Relaxed structures from a DFT study of the ligand transfer O* + SOCl2 → O-SOCl* + Cl*, which hands Cl to a top Zn atom (originally bonded to 3 O) on bare wurtzite ZnO(10-10)

They can include metastable forms and reference structures, such as a clean host or a free molecule. Learned potentials proposed many of the starting structures, and made any amorphous part.

A slab (Cl2O65SZn64), relaxed in r2SCAN+rVV10 with the first 64 atoms held:
132
Lattice="12.232 0 0 -5.4269 10.9622 0 0 0 27.5" pbc="T T F"
O 2.527 0.332 6
O 8.643 0.332 6
O 4.228 3.072 6
O 10.344 3.072 6
O -0.187 5.813 6
O 5.929 5.813 6
O 1.514 8.554 6
O 7.63 8.554 6
Zn 0.992 1.289 6.344
Zn 7.108 1.289 6.344
Zn 2.693 4.03 6.344
Zn 8.809 4.03 6.344
Zn -1.722 6.77 6.344
Zn 4.394 6.77 6.344
Zn -0.02 9.511 6.344
Zn 6.096 9.511 6.344
Zn 3.892 1.382 6.815
Zn 10.008 1.382 6.815
Zn -0.522 4.123 6.815
Zn 5.593 4.123 6.815
Zn 1.179 6.863 6.815
Zn 7.295 6.863 6.815
Zn -3.236 9.604 6.815
Zn 2.88 9.604 6.815
O 5.562 0.35 6.964
O 11.678 0.35 6.964
O 1.147 3.091 6.964
O 7.263 3.091 6.964
O 2.848 5.832 6.964
O 8.964 5.832 6.964
O -1.566 8.572 6.964
O 4.55 8.572 6.964
O 3.349 1.715 8.765
O 9.465 1.715 8.765
O -1.066 4.455 8.765
O 5.05 4.455 8.765
O 0.635 7.196 8.765
O 6.751 7.196 8.765
O -3.779 9.936 8.765
O 2.336 9.936 8.765
Zn 6.102 0.01 8.878
Zn 12.218 0.01 8.878
Zn 1.687 2.75 8.878
Zn 7.803 2.75 8.878
Zn 3.389 5.491 8.878
Zn 9.505 5.491 8.878
Zn -1.026 8.231 8.878
Zn 5.09 8.231 8.878
Zn 3.021 0.02 9.675
Zn 9.136 0.02 9.675
Zn 4.722 2.76 9.675
Zn 10.838 2.76 9.675
Zn 0.307 5.501 9.675
Zn 6.423 5.501 9.675
Zn 2.008 8.242 9.675
Zn 8.124 8.242 9.675
O 0.285 1.722 9.758
O 6.401 1.722 9.758
O 1.986 4.463 9.758
O 8.102 4.463 9.758
O -2.428 7.203 9.758
O 3.688 7.203 9.758
O -0.727 9.944 9.758
O 5.389 9.944 9.758
O 5.873 5.831 11.539
O 2.5 0.3 11.59
O 8.633 0.366 11.578
Zn 0.848 1.355 11.603
Zn 6.932 1.375 11.624
O 4.208 3.092 11.594
O 10.31 3.081 11.564
Zn 2.537 4.144 11.625
Zn 8.63 4.115 11.618
O -0.185 5.814 11.571
Zn -1.842 6.89 11.61
O 1.5 8.562 11.565
O 7.623 8.607 11.558
Zn -0.179 9.612 11.64
Zn 5.902 9.553 11.602
Zn 4.205 6.877 11.659
O 8.97 5.839 12.434
Zn 7.291 6.872 12.409
O 11.657 0.336 12.479
Zn 3.899 1.349 12.462
Zn 10.009 1.416 12.518
O 1.126 3.07 12.506
O 7.225 3.097 12.5
Zn -0.549 4.11 12.478
Zn 5.574 4.179 12.525
Zn 1.194 6.859 12.48
Zn 2.884 9.613 12.455
O 5.572 0.342 12.554
O 2.862 5.803 12.609
O -1.529 8.557 12.554
O 4.543 8.568 12.59
Zn -3.199 9.553 12.561
Zn 6.758 10.598 14.185
O 3.305 1.72 14.343
Zn 1.763 2.881 14.328
O -1.053 4.522 14.35
Zn -2.726 5.699 14.304
O 6.806 7.135 14.251
O 9.445 1.736 14.415
Zn 7.647 2.701 14.378
O 0.623 7.254 14.371
O 2.299 9.971 14.359
Zn 6.025 0.019 14.522
O 5.197 4.499 14.497
Zn -1.067 8.326 14.534
O -3.76 9.827 14.491
Zn 3.459 5.481 14.572
Zn 5.15 8.123 14.552
Zn 4.817 2.685 15.021
Zn 0.467 5.463 15.004
Zn 2.187 8.165 14.975
Zn 3.856 10.882 14.962
O 0.245 1.55 15.109
O 8.372 4.327 15.209
Zn 3.033 0.013 15.332
O 6.365 1.718 15.341
O 1.995 4.45 15.324
O -2.375 7.218 15.32
O 3.698 7.195 15.349
O 5.398 9.915 15.299
Zn 10.098 3.304 15.366
Zn 6.736 5.464 15.358
Zn 8.162 8.049 15.402
O -0.793 10.013 15.352
S -0.146 1.388 16.553
O -0.836 2.626 16.962
Cl 7.019 6.901 17.17
Cl 2.108 1.223 17.308

A slab (Cl2O65SZn64), relaxed in r2SCAN+rVV10 with the first 64 atoms held:
132
Lattice="12.232 0 0 -5.4269 10.9622 0 0 0 27.5" pbc="T T F"
O 2.527 0.332 6
O 8.643 0.332 6
O 4.228 3.072 6
O 10.344 3.072 6
O -0.187 5.813 6
O 5.929 5.813 6
O 1.514 8.554 6
O 7.63 8.554 6
Zn 0.992 1.289 6.344
Zn 7.108 1.289 6.344
Zn 2.693 4.03 6.344
Zn 8.809 4.03 6.344
Zn -1.722 6.77 6.344
Zn 4.394 6.77 6.344
Zn -0.02 9.511 6.344
Zn 6.096 9.511 6.344
Zn 3.892 1.382 6.815
Zn 10.008 1.382 6.815
Zn -0.522 4.123 6.815
Zn 5.593 4.123 6.815
Zn 1.179 6.863 6.815
Zn 7.295 6.863 6.815
Zn -3.236 9.604 6.815
Zn 2.88 9.604 6.815
O 5.562 0.35 6.964
O 11.678 0.35 6.964
O 1.147 3.091 6.964
O 7.263 3.091 6.964
O 2.848 5.832 6.964
O 8.964 5.832 6.964
O -1.566 8.572 6.964
O 4.55 8.572 6.964
O 3.349 1.715 8.765
O 9.465 1.715 8.765
O -1.066 4.455 8.765
O 5.05 4.455 8.765
O 0.635 7.196 8.765
O 6.751 7.196 8.765
O -3.779 9.936 8.765
O 2.336 9.936 8.765
Zn 6.102 0.01 8.878
Zn 12.218 0.01 8.878
Zn 1.687 2.75 8.878
Zn 7.803 2.75 8.878
Zn 3.389 5.491 8.878
Zn 9.505 5.491 8.878
Zn -1.026 8.231 8.878
Zn 5.09 8.231 8.878
Zn 3.021 0.02 9.675
Zn 9.136 0.02 9.675
Zn 4.722 2.76 9.675
Zn 10.838 2.76 9.675
Zn 0.307 5.501 9.675
Zn 6.423 5.501 9.675
Zn 2.008 8.242 9.675
Zn 8.124 8.242 9.675
O 0.285 1.722 9.758
O 6.401 1.722 9.758
O 1.986 4.463 9.758
O 8.102 4.463 9.758
O -2.428 7.203 9.758
O 3.688 7.203 9.758
O -0.727 9.944 9.758
O 5.389 9.944 9.758
O 2.49 0.349 11.557
O 8.604 0.353 11.558
Zn 0.815 1.39 11.644
Zn 6.926 1.394 11.645
O 4.193 3.089 11.558
O 10.305 3.091 11.558
Zn 2.515 4.13 11.642
Zn 8.628 4.134 11.645
O -0.222 5.829 11.557
O 5.899 5.834 11.56
Zn -1.902 6.867 11.637
Zn 4.22 6.872 11.641
O 1.481 8.572 11.557
O 7.596 8.573 11.555
Zn -0.194 9.618 11.636
Zn 5.921 9.613 11.642
Zn 3.89 1.373 12.439
Zn 10.01 1.377 12.437
Zn -0.526 4.119 12.439
Zn 5.592 4.121 12.435
Zn 1.183 6.857 12.432
Zn 7.303 6.867 12.445
Zn 2.88 9.603 12.437
O -1.569 8.568 12.531
Zn -3.238 9.599 12.453
O 5.557 0.344 12.563
O 11.672 0.345 12.557
O 1.139 3.088 12.555
O 7.256 3.087 12.56
O 2.847 5.826 12.555
O 8.962 5.826 12.56
O 4.543 8.569 12.553
O 3.36 1.732 14.344
O 0.632 7.2 14.341
O 6.752 7.19 14.349
O -3.761 9.928 14.346
O 9.468 1.712 14.351
O -1.071 4.46 14.352
O 5.054 4.457 14.351
O 2.337 9.938 14.352
Zn 6.084 -0.001 14.509
Zn 7.802 2.748 14.507
Zn 1.685 2.755 14.504
Zn 3.385 5.49 14.504
Zn 9.499 5.514 14.512
Zn -1.046 8.239 14.454
Zn 5.084 8.225 14.495
Zn 6.803 10.96 14.504
Zn -1.214 2.652 14.959
Zn 4.911 2.654 14.967
Zn 0.48 5.398 14.958
Zn 6.607 5.388 14.962
Zn 2.182 8.131 14.956
Zn -2.26 10.926 15.035
Zn 3.892 10.869 14.96
Zn -3.987 8.153 15.075
O 0.32 1.696 15.314
O 6.438 1.69 15.328
O 2.014 4.446 15.325
O 8.143 4.44 15.327
O -2.394 7.206 15.327
O 3.717 7.182 15.326
O -0.709 9.905 15.331
O 5.426 9.914 15.321
O -2.66 10.854 17.27
Cl 7.773 8.64 17.571
S -2.461 9.465 17.65
Cl -2.244 9.468 19.7

A slab (Cl2O65SZn64), relaxed in r2SCAN+rVV10 with the first 64 atoms held:
132
Lattice="12.232 0 0 -5.4269 10.9622 0 0 0 27.5" pbc="T T F"
O 2.527 0.332 6
O 8.643 0.332 6
O 4.228 3.072 6
O 10.344 3.072 6
O -0.187 5.813 6
O 5.929 5.813 6
O 1.514 8.554 6
O 7.63 8.554 6
Zn 0.992 1.289 6.344
Zn 7.108 1.289 6.344
Zn 2.693 4.03 6.344
Zn 8.809 4.03 6.344
Zn -1.722 6.77 6.344
Zn 4.394 6.77 6.344
Zn -0.02 9.511 6.344
Zn 6.096 9.511 6.344
Zn 3.892 1.382 6.815
Zn 10.008 1.382 6.815
Zn -0.522 4.123 6.815
Zn 5.593 4.123 6.815
Zn 1.179 6.863 6.815
Zn 7.295 6.863 6.815
Zn -3.236 9.604 6.815
Zn 2.88 9.604 6.815
O 5.562 0.35 6.964
O 11.678 0.35 6.964
O 1.147 3.091 6.964
O 7.263 3.091 6.964
O 2.848 5.832 6.964
O 8.964 5.832 6.964
O -1.566 8.572 6.964
O 4.55 8.572 6.964
O 3.349 1.715 8.765
O 9.465 1.715 8.765
O -1.066 4.455 8.765
O 5.05 4.455 8.765
O 0.635 7.196 8.765
O 6.751 7.196 8.765
O -3.779 9.936 8.765
O 2.336 9.936 8.765
Zn 6.102 0.01 8.878
Zn 12.218 0.01 8.878
Zn 1.687 2.75 8.878
Zn 7.803 2.75 8.878
Zn 3.389 5.491 8.878
Zn 9.505 5.491 8.878
Zn -1.026 8.231 8.878
Zn 5.09 8.231 8.878
Zn 3.021 0.02 9.675
Zn 9.136 0.02 9.675
Zn 4.722 2.76 9.675
Zn 10.838 2.76 9.675
Zn 0.307 5.501 9.675
Zn 6.423 5.501 9.675
Zn 2.008 8.242 9.675
Zn 8.124 8.242 9.675
O 0.285 1.722 9.758
O 6.401 1.722 9.758
O 1.986 4.463 9.758
O 8.102 4.463 9.758
O -2.428 7.203 9.758
O 3.688 7.203 9.758
O -0.727 9.944 9.758
O 5.389 9.944 9.758
O 5.911 5.812 11.548
O 7.595 8.591 11.545
O 2.503 0.304 11.6
O 8.594 0.372 11.557
Zn 0.848 1.388 11.614
O 4.245 3.081 11.599
O 10.335 3.11 11.577
Zn 2.555 4.114 11.639
Zn 8.636 4.12 11.625
O -0.203 5.821 11.553
Zn 4.234 6.839 11.611
Zn -1.857 6.867 11.609
O 1.443 8.553 11.559
Zn -0.221 9.615 11.638
Zn 5.915 9.609 11.624
Zn 6.909 1.42 11.652
Zn 9.982 1.405 12.447
Zn 7.316 6.866 12.424
O 4.477 8.592 12.449
Zn 2.811 9.627 12.424
O 11.66 0.366 12.501
Zn 3.897 1.366 12.48
O 1.17 3.067 12.54
Zn -0.473 4.129 12.483
Zn 5.623 4.155 12.543
O 8.993 5.84 12.522
Zn 1.212 6.816 12.459
O 5.571 0.328 12.569
O 7.287 3.092 12.585
O 2.881 5.808 12.55
O -1.611 8.556 12.562
Zn -3.295 9.571 12.551
O 6.696 7.2 14.208
O 0.594 7.167 14.313
Zn 4.944 8.102 14.296
Zn 0.032 0.135 14.367
O 3.355 1.682 14.4
O 9.487 1.666 14.4
O -1.045 4.504 14.374
Zn 9.439 5.364 14.354
Zn -0.96 8.307 14.388
O 2.392 9.939 14.383
Zn 6.137 0.036 14.521
Zn 1.693 2.764 14.495
O 5.118 4.517 14.455
Zn 3.388 5.48 14.519
O -3.801 9.88 14.486
Zn 7.799 2.759 14.551
Zn -1.238 2.711 14.991
Zn 4.877 2.703 15.002
Zn 2.085 8.134 15.006
Zn 4.008 10.79 14.958
Zn -2.249 10.848 15.068
O 5.59 9.792 15.17
O 0.298 1.734 15.319
O 6.412 1.723 15.333
O 2.012 4.441 15.274
O 8.128 4.468 15.334
Zn 0.436 5.446 15.309
Zn 6.588 5.569 15.288
O 3.646 7.204 15.316
O -0.666 9.917 15.308
Zn 7.3 8.609 15.438
O -2.328 7.111 15.466
S -2.374 7.108 17
Cl 6.893 7.172 17.167
Cl -0.092 6.288 17.384
O -2.306 8.457 17.493

A slab (Cl2O65SZn64), relaxed in r2SCAN+rVV10 with the first 64 atoms held:
132
Lattice="12.232 0 0 -5.4269 10.9622 0 0 0 27.5" pbc="T T F"
O 2.527 0.332 6
O 8.643 0.332 6
O 4.228 3.072 6
O 10.344 3.072 6
O -0.187 5.813 6
O 5.929 5.813 6
O 1.514 8.554 6
O 7.63 8.554 6
Zn 0.992 1.289 6.344
Zn 7.108 1.289 6.344
Zn 2.693 4.03 6.344
Zn 8.809 4.03 6.344
Zn -1.722 6.77 6.344
Zn 4.394 6.77 6.344
Zn -0.02 9.511 6.344
Zn 6.096 9.511 6.344
Zn 3.892 1.382 6.815
Zn 10.008 1.382 6.815
Zn -0.522 4.123 6.815
Zn 5.593 4.123 6.815
Zn 1.179 6.863 6.815
Zn 7.295 6.863 6.815
Zn -3.236 9.604 6.815
Zn 2.88 9.604 6.815
O 5.562 0.35 6.964
O 11.678 0.35 6.964
O 1.147 3.091 6.964
O 7.263 3.091 6.964
O 2.848 5.832 6.964
O 8.964 5.832 6.964
O -1.566 8.572 6.964
O 4.55 8.572 6.964
O 3.349 1.715 8.765
O 9.465 1.715 8.765
O -1.066 4.455 8.765
O 5.05 4.455 8.765
O 0.635 7.196 8.765
O 6.751 7.196 8.765
O -3.779 9.936 8.765
O 2.336 9.936 8.765
Zn 6.102 0.01 8.878
Zn 12.218 0.01 8.878
Zn 1.687 2.75 8.878
Zn 7.803 2.75 8.878
Zn 3.389 5.491 8.878
Zn 9.505 5.491 8.878
Zn -1.026 8.231 8.878
Zn 5.09 8.231 8.878
Zn 3.021 0.02 9.675
Zn 9.136 0.02 9.675
Zn 4.722 2.76 9.675
Zn 10.838 2.76 9.675
Zn 0.307 5.501 9.675
Zn 6.423 5.501 9.675
Zn 2.008 8.242 9.675
Zn 8.124 8.242 9.675
O 0.285 1.722 9.758
O 6.401 1.722 9.758
O 1.986 4.463 9.758
O 8.102 4.463 9.758
O -2.428 7.203 9.758
O 3.688 7.203 9.758
O -0.727 9.944 9.758
O 5.389 9.944 9.758
O 2.512 0.355 11.545
O 7.574 8.56 11.542
O 8.584 0.354 11.554
Zn 0.846 1.4 11.619
O 4.218 3.041 11.599
O 10.311 3.13 11.564
Zn 2.545 4.1 11.639
Zn 8.621 4.153 11.642
O -0.205 5.814 11.555
O 5.939 5.837 11.602
Zn -1.877 6.832 11.603
Zn 4.235 6.844 11.62
O 1.483 8.552 11.571
Zn -0.172 9.63 11.617
Zn 5.919 9.618 11.627
Zn 6.897 1.399 11.652
Zn 9.963 1.419 12.421
Zn -3.242 9.59 12.412
Zn 2.857 9.614 12.45
O 11.631 0.389 12.466
Zn -0.478 4.114 12.474
Zn 5.597 4.116 12.476
O 2.872 5.804 12.543
Zn 1.201 6.817 12.459
Zn 7.298 6.923 12.546
O -1.575 8.544 12.476
O 4.529 8.565 12.512
O 5.565 0.324 12.592
Zn 3.865 1.334 12.559
O 1.171 3.069 12.567
O 7.275 3.085 12.566
O 8.958 5.867 12.569
O -3.78 9.966 14.21
Zn 0.059 0.158 14.32
O -1.075 4.5 14.341
O 0.606 7.194 14.331
Zn -0.946 8.381 14.287
O 9.481 1.653 14.375
O 5.051 4.454 14.396
Zn 9.456 5.428 14.412
Zn 5.021 8.133 14.388
O 2.405 9.949 14.398
O 3.317 1.624 14.475
Zn 7.799 2.703 14.513
Zn 1.695 2.762 14.54
Zn 3.347 5.468 14.504
O 6.814 7.232 14.489
Zn 6.104 0.01 14.556
Zn 4.846 2.635 15.006
Zn -1.262 2.715 14.976
Zn 6.584 5.41 15.043
Zn 2.138 8.131 14.971
Zn 4.043 10.788 14.961
O 5.633 9.814 15.19
O 0.266 1.747 15.31
O 6.412 1.712 15.34
O 8.132 4.424 15.289
O 1.967 4.467 15.317
Zn 0.389 5.45 15.266
O 3.685 7.177 15.31
O -0.708 9.912 15.328
Zn -2.391 10.796 15.333
O -2.283 7.179 15.459
Zn 7.527 8.761 15.46
O -0.619 6.131 16.916
S -1.714 7.134 16.901
Cl -3.675 9.824 17.177
Cl 8.911 6.158 17.891

A slab (Cl2O65SZn64), relaxed in r2SCAN+rVV10 with the first 64 atoms held:
132
Lattice="12.232 0 0 -5.4269 10.9622 0 0 0 27.5" pbc="T T F"
O 2.527 0.332 6
O 8.643 0.332 6
O 4.228 3.072 6
O 10.344 3.072 6
O -0.187 5.813 6
O 5.929 5.813 6
O 1.514 8.554 6
O 7.63 8.554 6
Zn 0.992 1.289 6.344
Zn 7.108 1.289 6.344
Zn 2.693 4.03 6.344
Zn 8.809 4.03 6.344
Zn -1.722 6.77 6.344
Zn 4.394 6.77 6.344
Zn -0.02 9.511 6.344
Zn 6.096 9.511 6.344
Zn 3.892 1.382 6.815
Zn 10.008 1.382 6.815
Zn -0.522 4.123 6.815
Zn 5.593 4.123 6.815
Zn 1.179 6.863 6.815
Zn 7.295 6.863 6.815
Zn -3.236 9.604 6.815
Zn 2.88 9.604 6.815
O 5.562 0.35 6.964
O 11.678 0.35 6.964
O 1.147 3.091 6.964
O 7.263 3.091 6.964
O 2.848 5.832 6.964
O 8.964 5.832 6.964
O -1.566 8.572 6.964
O 4.55 8.572 6.964
O 3.349 1.715 8.765
O 9.465 1.715 8.765
O -1.066 4.455 8.765
O 5.05 4.455 8.765
O 0.635 7.196 8.765
O 6.751 7.196 8.765
O -3.779 9.936 8.765
O 2.336 9.936 8.765
Zn 6.102 0.01 8.878
Zn 12.218 0.01 8.878
Zn 1.687 2.75 8.878
Zn 7.803 2.75 8.878
Zn 3.389 5.491 8.878
Zn 9.505 5.491 8.878
Zn -1.026 8.231 8.878
Zn 5.09 8.231 8.878
Zn 3.021 0.02 9.675
Zn 9.136 0.02 9.675
Zn 4.722 2.76 9.675
Zn 10.838 2.76 9.675
Zn 0.307 5.501 9.675
Zn 6.423 5.501 9.675
Zn 2.008 8.242 9.675
Zn 8.124 8.242 9.675
O 0.285 1.722 9.758
O 6.401 1.722 9.758
O 1.986 4.463 9.758
O 8.102 4.463 9.758
O -2.428 7.203 9.758
O 3.688 7.203 9.758
O -0.727 9.944 9.758
O 5.389 9.944 9.758
O 2.507 0.346 11.545
O 7.59 8.58 11.543
O 8.622 0.352 11.567
Zn 0.84 1.363 11.617
Zn 6.925 1.364 11.618
O 4.167 3.052 11.595
O 10.299 3.107 11.553
Zn 2.503 4.121 11.642
Zn 8.622 4.142 11.623
O -0.194 5.791 11.574
O 5.91 5.855 11.585
Zn -1.857 6.857 11.608
Zn 4.221 6.889 11.649
O 1.518 8.565 11.568
Zn -0.161 9.618 11.638
Zn 5.919 9.61 11.627
Zn 5.543 4.143 12.436
Zn -3.169 9.557 12.413
O 11.652 0.376 12.526
Zn 3.863 1.33 12.538
Zn 9.999 1.423 12.474
O 7.214 3.102 12.477
Zn -0.542 4.087 12.494
O 8.929 5.86 12.475
Zn 1.189 6.854 12.456
Zn 7.274 6.935 12.523
O -1.512 8.533 12.513
Zn 2.912 9.601 12.464
O 5.559 0.354 12.554
O 1.129 3.048 12.58
O 2.866 5.809 12.562
O 4.584 8.563 12.603
O -3.764 9.933 14.201
O 9.409 1.731 14.342
Zn 7.642 2.655 14.34
Zn -2.702 5.699 14.332
Zn 6.778 10.781 14.32
Zn 1.716 2.802 14.444
O -1.072 4.506 14.359
O 5.14 4.451 14.413
O 0.644 7.217 14.355
O 2.331 9.96 14.359
Zn 6.056 0.013 14.511
O 3.266 1.634 14.463
Zn 3.441 5.502 14.51
O 6.864 7.189 14.498
Zn -1.044 8.278 14.491
Zn 5.15 8.197 14.573
Zn 4.784 2.642 15.02
Zn 6.755 5.342 14.987
Zn 0.471 5.426 14.992
Zn 2.189 8.155 14.972
Zn 3.872 10.905 14.973
O 8.347 4.319 15.193
O 6.359 1.722 15.338
O 2.024 4.458 15.282
O -2.399 7.233 15.318
O 3.725 7.193 15.33
O -0.725 9.953 15.29
O 5.413 9.955 15.329
O 0.309 1.6 15.435
Zn 10.089 3.25 15.357
Zn -3.937 8.325 15.379
Zn -2.396 10.806 15.361
S -0.176 1.558 16.895
O 10.899 2.506 16.988
Cl -3.635 9.861 17.15
Cl 1.391 2.603 17.85

A slab (Cl2O65SZn64), relaxed in r2SCAN+rVV10 with the first 64 atoms held:
132
Lattice="12.232 0 0 -5.4269 10.9622 0 0 0 27.5" pbc="T T F"
O 2.527 0.332 6
O 8.643 0.332 6
O 4.228 3.072 6
O 10.344 3.072 6
O -0.187 5.813 6
O 5.929 5.813 6
O 1.514 8.554 6
O 7.63 8.554 6
Zn 0.992 1.289 6.344
Zn 7.108 1.289 6.344
Zn 2.693 4.03 6.344
Zn 8.809 4.03 6.344
Zn -1.722 6.77 6.344
Zn 4.394 6.77 6.344
Zn -0.02 9.511 6.344
Zn 6.096 9.511 6.344
Zn 3.892 1.382 6.815
Zn 10.008 1.382 6.815
Zn -0.522 4.123 6.815
Zn 5.593 4.123 6.815
Zn 1.179 6.863 6.815
Zn 7.295 6.863 6.815
Zn -3.236 9.604 6.815
Zn 2.88 9.604 6.815
O 5.562 0.35 6.964
O 11.678 0.35 6.964
O 1.147 3.091 6.964
O 7.263 3.091 6.964
O 2.848 5.832 6.964
O 8.964 5.832 6.964
O -1.566 8.572 6.964
O 4.55 8.572 6.964
O 3.349 1.715 8.765
O 9.465 1.715 8.765
O -1.066 4.455 8.765
O 5.05 4.455 8.765
O 0.635 7.196 8.765
O 6.751 7.196 8.765
O -3.779 9.936 8.765
O 2.336 9.936 8.765
Zn 6.102 0.01 8.878
Zn 12.218 0.01 8.878
Zn 1.687 2.75 8.878
Zn 7.803 2.75 8.878
Zn 3.389 5.491 8.878
Zn 9.505 5.491 8.878
Zn -1.026 8.231 8.878
Zn 5.09 8.231 8.878
Zn 3.021 0.02 9.675
Zn 9.136 0.02 9.675
Zn 4.722 2.76 9.675
Zn 10.838 2.76 9.675
Zn 0.307 5.501 9.675
Zn 6.423 5.501 9.675
Zn 2.008 8.242 9.675
Zn 8.124 8.242 9.675
O 0.285 1.722 9.758
O 6.401 1.722 9.758
O 1.986 4.463 9.758
O 8.102 4.463 9.758
O -2.428 7.203 9.758
O 3.688 7.203 9.758
O -0.727 9.944 9.758
O 5.389 9.944 9.758
O 5.903 5.816 11.544
O 7.577 8.574 11.541
O 2.478 0.332 11.582
O 8.613 0.323 11.577
Zn 6.958 1.403 11.616
O 4.214 3.126 11.589
O 10.339 3.059 11.574
Zn 2.52 4.148 11.64
Zn 8.653 4.099 11.636
O -0.172 5.825 11.572
Zn -1.864 6.843 11.608
Zn 4.253 6.863 11.616
O 1.461 8.577 11.551
Zn -0.213 9.617 11.625
Zn 5.913 9.616 11.628
Zn 0.804 1.388 11.651
Zn 3.852 1.412 12.441
Zn 7.36 6.821 12.403
O 5.53 0.379 12.479
Zn 10.019 1.349 12.469
O 7.266 3.076 12.549
Zn -0.504 4.118 12.465
Zn 5.631 4.151 12.517
O 9.014 5.793 12.513
Zn 1.199 6.897 12.496
O -1.621 8.582 12.469
O 4.501 8.573 12.531
Zn -3.312 9.591 12.51
Zn 2.82 9.585 12.503
O 11.693 0.315 12.596
O 1.173 3.078 12.568
O 2.874 5.855 12.578
O 6.74 7.182 14.196
Zn 6.118 0.172 14.344
O 0.599 7.212 14.345
Zn -1.193 8.124 14.331
Zn 5.236 8.342 14.322
O 3.384 1.655 14.41
O 9.452 1.693 14.37
O -1.053 4.458 14.367
O 5.104 4.538 14.441
Zn 3.368 5.407 14.425
O 2.296 9.935 14.392
Zn 1.693 2.72 14.526
Zn 7.79 2.773 14.504
Zn 9.478 5.488 14.486
O -3.743 9.857 14.476
Zn -5.4 10.953 14.564
Zn -1.243 2.658 14.98
Zn 4.867 2.735 15.026
Zn 0.467 5.436 15.017
Zn -2.141 10.776 14.979
Zn 3.843 10.859 15.006
O -0.527 9.809 15.169
O 0.303 1.706 15.33
O 6.399 1.743 15.331
O 2.011 4.448 15.301
O 8.131 4.439 15.286
Zn 6.617 5.533 15.29
O -2.458 7.177 15.304
Zn 8.121 8.075 15.32
O 5.399 9.917 15.339
O 3.884 7.159 15.499
Zn 1.214 8.706 15.455
S 4.018 7.135 17.019
Cl 6.868 7.086 17.132
O 3.898 5.794 17.515
Cl 1.629 8.046 17.52

A slab (Cl2O65SZn64), relaxed in r2SCAN+rVV10 with the first 64 atoms held:
132
Lattice="12.232 0 0 -5.4269 10.9622 0 0 0 27.5" pbc="T T F"
O 2.527 0.332 6
O 8.643 0.332 6
O 4.228 3.072 6
O 10.344 3.072 6
O -0.187 5.813 6
O 5.929 5.813 6
O 1.514 8.554 6
O 7.63 8.554 6
Zn 0.992 1.289 6.344
Zn 7.108 1.289 6.344
Zn 2.693 4.03 6.344
Zn 8.809 4.03 6.344
Zn -1.722 6.77 6.344
Zn 4.394 6.77 6.344
Zn -0.02 9.511 6.344
Zn 6.096 9.511 6.344
Zn 3.892 1.382 6.815
Zn 10.008 1.382 6.815
Zn -0.522 4.123 6.815
Zn 5.593 4.123 6.815
Zn 1.179 6.863 6.815
Zn 7.295 6.863 6.815
Zn -3.236 9.604 6.815
Zn 2.88 9.604 6.815
O 5.562 0.35 6.964
O 11.678 0.35 6.964
O 1.147 3.091 6.964
O 7.263 3.091 6.964
O 2.848 5.832 6.964
O 8.964 5.832 6.964
O -1.566 8.572 6.964
O 4.55 8.572 6.964
O 3.349 1.715 8.765
O 9.465 1.715 8.765
O -1.066 4.455 8.765
O 5.05 4.455 8.765
O 0.635 7.196 8.765
O 6.751 7.196 8.765
O -3.779 9.936 8.765
O 2.336 9.936 8.765
Zn 6.102 0.01 8.878
Zn 12.218 0.01 8.878
Zn 1.687 2.75 8.878
Zn 7.803 2.75 8.878
Zn 3.389 5.491 8.878
Zn 9.505 5.491 8.878
Zn -1.026 8.231 8.878
Zn 5.09 8.231 8.878
Zn 3.021 0.02 9.675
Zn 9.136 0.02 9.675
Zn 4.722 2.76 9.675
Zn 10.838 2.76 9.675
Zn 0.307 5.501 9.675
Zn 6.423 5.501 9.675
Zn 2.008 8.242 9.675
Zn 8.124 8.242 9.675
O 0.285 1.722 9.758
O 6.401 1.722 9.758
O 1.986 4.463 9.758
O 8.102 4.463 9.758
O -2.428 7.203 9.758
O 3.688 7.203 9.758
O -0.727 9.944 9.758
O 5.389 9.944 9.758
O 5.873 5.82 11.542
O 7.616 8.576 11.545
O 2.515 0.3 11.598
O 8.61 0.39 11.564
Zn 0.843 1.359 11.639
Zn 6.919 1.413 11.643
O 4.238 3.096 11.602
O 10.326 3.072 11.554
Zn 2.535 4.103 11.619
Zn 8.655 4.091 11.603
O -0.22 5.81 11.57
Zn -1.874 6.889 11.618
Zn 4.218 6.877 11.627
O 1.455 8.575 11.554
Zn 5.95 9.621 11.619
Zn -0.231 9.619 11.652
Zn 7.289 6.849 12.414
Zn 1.156 6.872 12.449
Zn 2.834 9.641 12.421
Zn 3.895 1.375 12.476
Zn 10.054 1.371 12.474
O 1.172 3.063 12.542
Zn -0.5 4.075 12.458
Zn 5.597 4.182 12.547
O 2.828 5.824 12.511
O 8.956 5.803 12.477
O 4.502 8.611 12.465
O 5.573 0.344 12.564
O 11.702 0.327 12.567
O 7.257 3.127 12.569
O -1.564 8.546 12.591
Zn -3.263 9.555 12.56
O 6.748 7.227 14.211
O 9.458 1.76 14.34
O -1.095 4.452 14.33
Zn -2.647 5.636 14.289
Zn 5.162 8.384 14.321
O 3.351 1.712 14.396
Zn 7.757 2.689 14.413
Zn 3.319 5.39 14.386
O 0.702 7.209 14.396
O 2.351 9.874 14.374
Zn -0.007 0.02 14.542
Zn 1.648 2.726 14.504
O 5.111 4.49 14.49
O -3.813 9.845 14.476
Zn 0.668 10.923 14.512
Zn -1.026 8.231 14.556
Zn 4.886 2.667 15.04
Zn 0.435 5.393 14.968
Zn 2.342 8.046 14.957
Zn -2.285 10.855 15.008
Zn 3.836 10.938 14.977
O 3.932 7.073 15.188
O 0.27 1.725 15.317
O 6.434 1.68 15.288
Zn -1.308 2.707 15.266
O 1.981 4.437 15.308
O -2.41 7.17 15.327
Zn 8.139 8.053 15.332
O -0.717 9.933 15.341
O 5.367 9.971 15.312
O 8.25 4.436 15.46
Zn 5.819 6.024 15.46
O 9.923 3.395 16.914
S 8.82 4.391 16.902
Cl 6.855 7.081 17.178
Cl 7.221 3.404 17.888
